Relaxed structures from a DFT study of these cases:
- W in place of one Mo atom in the top plane of the Mo(111) surface
- W in place of one Mo atom 0.7 Å below the Mo(111) surface
- W in place of one Mo atom 2.5 Å below the Mo(111) surface
- W in place of one Mo atom 5.2 Å below the Mo(111) surface

They can include metastable forms, forms that only their symmetry keeps from distorting, and reference structures, such as a clean host or a free molecule. Many lattices were held, and may come from another functional. Learned potentials proposed many of the starting structures, and made any amorphous part.

A slab (35 Mo and 1 W atoms), relaxed in rev-vdW-DF2 with the first 9 atoms held:
36
Lattice="7.7127 0 0 -3.8564 6.6794 0 0 0 23.5" pbc="T T F"
Mo 2.571 0 5.5
Mo -1.286 2.227 5.5
Mo 2.571 4.453 5.5
Mo 5.142 0 6.409
Mo 1.286 2.227 6.409
Mo -2.571 4.453 6.409
Mo 0 0 7.318
Mo 3.856 2.227 7.318
Mo 0 4.453 7.318
Mo 2.571 0 8.075
Mo -1.285 2.226 8.075
Mo 2.571 4.453 8.075
Mo 5.142 0 9.047
Mo 1.286 2.227 9.047
Mo -2.571 4.453 9.047
Mo 0 0 9.96
Mo 3.856 2.226 9.951
Mo 0 4.453 9.96
Mo 2.571 0 10.886
Mo -1.285 2.226 10.886
Mo 2.571 4.453 10.886
Mo 1.281 2.226 11.808
Mo -2.568 4.457 11.808
Mo 1.288 6.675 11.808
Mo 0 0 12.707
Mo 3.856 2.226 12.682
Mo 0 4.453 12.707
Mo 2.573 0.004 13.718
Mo 6.423 2.227 13.718
Mo 2.573 4.449 13.718
Mo 1.282 2.226 14.433
Mo -2.569 4.456 14.433
Mo 1.287 6.677 14.433
W 3.856 2.226 15.137
Mo 0 0 15.158
Mo 0 4.453 15.158

A slab (35 Mo and 1 W atoms), relaxed in rev-vdW-DF2 with the first 9 atoms held:
36
Lattice="7.7127 0 0 -3.8564 6.6794 0 0 0 23.5" pbc="T T F"
Mo 2.571 0 5.5
Mo -1.286 2.227 5.5
Mo 2.571 4.453 5.5
Mo 5.142 0 6.409
Mo 1.286 2.227 6.409
Mo -2.571 4.453 6.409
Mo 0 0 7.318
Mo 3.856 2.227 7.318
Mo 0 4.453 7.318
Mo 2.571 0 8.073
Mo -1.285 2.226 8.073
Mo 2.571 4.453 8.073
Mo 5.142 0 9.046
Mo 1.286 2.227 9.047
Mo -2.571 4.453 9.047
Mo 0.001 0 9.958
Mo 3.856 2.228 9.958
Mo -0.001 4.452 9.958
Mo 2.57 0 10.883
Mo -1.285 2.227 10.883
Mo 2.571 4.452 10.883
Mo 5.142 0 11.798
Mo 1.285 2.226 11.805
Mo -2.571 4.453 11.805
Mo 0.001 0 12.706
Mo 3.856 2.227 12.706
Mo 0 4.452 12.706
Mo 2.573 0 13.689
Mo 6.426 2.225 13.689
Mo 2.57 4.455 13.689
W 5.142 0 14.426
Mo 1.286 2.227 14.427
Mo -2.571 4.453 14.427
Mo 0.002 0 15.162
Mo 3.856 2.228 15.162
Mo -0.001 4.451 15.162

A slab (35 Mo and 1 W atoms), relaxed in rev-vdW-DF2 with the first 9 atoms held:
36
Lattice="7.7127 0 0 -3.8564 6.6794 0 0 0 23.5" pbc="T T F"
Mo 2.571 0 5.5
Mo -1.286 2.227 5.5
Mo 2.571 4.453 5.5
Mo 5.142 0 6.409
Mo 1.286 2.227 6.409
Mo -2.571 4.453 6.409
Mo 0 0 7.318
Mo 3.856 2.227 7.318
Mo 0 4.453 7.318
Mo 2.571 0 8.074
Mo -1.285 2.227 8.074
Mo 2.571 4.453 8.074
Mo 5.142 0.001 9.047
Mo 1.286 2.225 9.047
Mo 5.14 4.453 9.047
Mo 0 0 9.958
Mo 3.856 2.227 9.958
Mo 0 4.453 9.959
Mo 2.571 0 10.887
Mo -1.285 2.227 10.887
Mo 2.571 4.453 10.887
Mo 5.143 0.002 11.804
Mo 1.287 2.224 11.804
Mo 5.139 4.453 11.804
Mo 0 0 12.707
Mo 3.856 2.226 12.708
W 0 4.453 12.698
Mo -1.284 2.229 13.699
Mo 2.568 4.453 13.699
Mo -1.284 6.677 13.699
Mo 1.284 2.229 14.431
Mo -2.568 4.453 14.431
Mo 1.284 6.676 14.431
Mo 0 0 15.157
Mo 3.856 2.226 15.157
Mo 0 4.453 15.182

A slab (35 Mo and 1 W atoms), relaxed in rev-vdW-DF2 with the first 9 atoms held:
36
Lattice="7.7127 0 0 -3.8564 6.6794 0 0 0 23.5" pbc="T T F"
Mo 2.571 0 5.5
Mo -1.286 2.227 5.5
Mo 2.571 4.453 5.5
Mo 5.142 0 6.409
Mo 1.286 2.227 6.409
Mo -2.571 4.453 6.409
Mo 0 0 7.318
Mo 3.856 2.227 7.318
Mo 0 4.453 7.318
Mo 2.571 0 8.073
Mo -1.286 2.226 8.073
Mo 2.571 4.453 8.073
Mo 5.142 -0.001 9.048
Mo 1.285 2.227 9.048
Mo -2.571 4.453 9.048
Mo 0 0 9.961
W 3.856 2.227 9.963
Mo 0 4.453 9.961
Mo -1.283 2.226 10.889
Mo 2.57 4.455 10.889
Mo -1.287 6.677 10.889
Mo 5.14 0.002 11.81
Mo 1.288 2.227 11.81
Mo 5.14 4.451 11.809
Mo 0 0 12.708
Mo 3.856 2.227 12.712
Mo 0 4.453 12.709
Mo 2.57 0 13.7
Mo -1.285 2.227 13.7
Mo 2.57 4.454 13.7
Mo 5.141 0.001 14.433
Mo 1.286 2.227 14.433
Mo 5.141 4.452 14.433
Mo 0 0 15.159
Mo 3.856 2.226 15.166
Mo 0 4.453 15.159
